Relaxed crystal structures

RhP3 (Im-3), relaxed in r2SCAN:
{"group": "Im-3", "cell": {"a": 8.026}, "sites": [["Rh", "8c", 0.25, 0.25, 0.25], ["P", "24g", 0, 0.1396, 0.355]]}

PdSb3 (Im-3), relaxed in r2SCAN:
{"group": "Im-3", "cell": {"a": 9.505}, "sites": [["Pd", "8c", 0.25, 0.25, 0.25], ["Sb", "24g", 0, 0.1537, 0.3456]]}

PtP3 (Im-3), relaxed in r2SCAN:
{"group": "Im-3", "cell": {"a": 8.144}, "sites": [["Pt", "8c", 0.25, 0.25, 0.25], ["P", "24g", 0, 0.1349, 0.3629]]}
